Relaxed structures from a DFT study of Si vacancy in Zr2Si (I4/mcm)

They can include metastable forms and reference structures, such as a clean host or a free molecule. Learned potentials proposed many of the starting structures, and made any amorphous part.

A periodic cell (Si31Zr64), relaxed in r2SCAN:
95
Lattice="0 13.2574 0 -13.2574 0 0 -6.6287 6.6287 10.5964" pbc="T T T"
Zr -10.972 1.032 0.001
Zr -1.049 2.268 0.002
Zr -5.598 4.343 0.001
Zr -12.208 4.357 0.005
Zr -8.897 5.58 0.002
Zr -2.272 5.579 0.005
Zr -10.986 7.678 0.005
Zr -4.361 7.677 0.002
Zr -7.661 8.915 0
Zr -1.05 8.9 0.005
Zr -12.209 10.99 0.002
Zr -2.287 12.226 0.001
Si -9.929 3.3 1.325
Si -3.329 3.3 1.324
Si -13.258 6.629 1.324
Si -6.629 6.629 1.325
Si -9.929 9.957 1.324
Si -3.329 9.957 1.325
Si -13.258 13.257 1.324
Zr -12.209 2.268 2.647
Zr -7.66 4.343 2.649
Zr -14.307 4.357 2.644
Zr -10.986 5.579 2.644
Zr -4.361 5.58 2.647
Zr -8.897 7.677 2.647
Zr -2.272 7.678 2.644
Zr -12.208 8.9 2.644
Zr -5.598 8.915 2.649
Zr -14.306 10.99 2.647
Zr -10.971 12.226 2.648
Zr -2.287 14.289 2.648
Zr -5.585 2.237 2.67
Zr -7.673 11.021 2.67
Zr -4.392 12.214 2.67
Zr -8.865 14.301 2.67
Si -9.938 3.31 3.968
Si -3.319 3.31 3.969
Si -13.258 6.629 3.963
Si -6.629 6.629 3.971
Si -9.939 9.947 3.968
Si -3.319 9.947 3.969
Si -13.258 13.257 3.971
Si -6.629 13.257 4.031
Zr -12.214 4.358 5.287
Zr -5.581 4.358 5.292
Zr -15.528 5.585 5.287
Zr -8.897 5.582 5.296
Zr -10.987 7.672 5.287
Zr -4.361 7.676 5.296
Zr -14.301 8.899 5.287
Zr -7.677 8.9 5.292
Zr -12.21 10.99 5.296
Zr -5.583 10.982 5.31
Zr -15.529 12.21 5.291
Zr -8.904 12.211 5.31
Zr -10.986 14.305 5.292
Zr -4.354 14.304 5.31
Zr -14.305 15.525 5.296
Zr -7.675 15.533 5.31
Si -13.258 6.628 6.633
Si -6.629 6.629 6.623
Si -16.571 9.945 6.622
Si -9.942 9.941 6.623
Si -13.258 13.257 6.623
Si -6.629 13.257 6.612
Si -16.573 16.573 6.623
Si -9.945 16.57 6.623
Zr -10.983 5.582 7.936
Zr -15.533 7.675 7.935
Zr -12.212 8.904 7.935
Zr -5.582 8.896 7.949
Zr -10.99 12.211 7.949
Zr -15.525 14.304 7.949
Zr -14.304 17.611 7.936
Zr -7.676 17.618 7.949
Zr -17.615 5.581 7.954
Zr -8.9 7.676 7.954
Zr -14.305 10.986 7.954
Zr -7.673 10.987 7.959
Zr -17.616 12.214 7.958
Zr -8.899 14.301 7.958
Zr -12.21 15.529 7.954
Zr -5.586 15.528 7.959
Si -13.258 6.629 9.215
Si -6.629 6.629 9.275
Si -16.568 9.939 9.277
Si -9.948 9.939 9.277
Si -13.258 13.257 9.274
Si -6.629 13.257 9.283
Si -16.568 16.576 9.277
Si -9.948 16.576 9.277
Zr -11.022 7.673 10.575
Zr -14.301 8.866 10.575
Zr -12.214 17.649 10.576
Zr -15.495 18.842 10.575
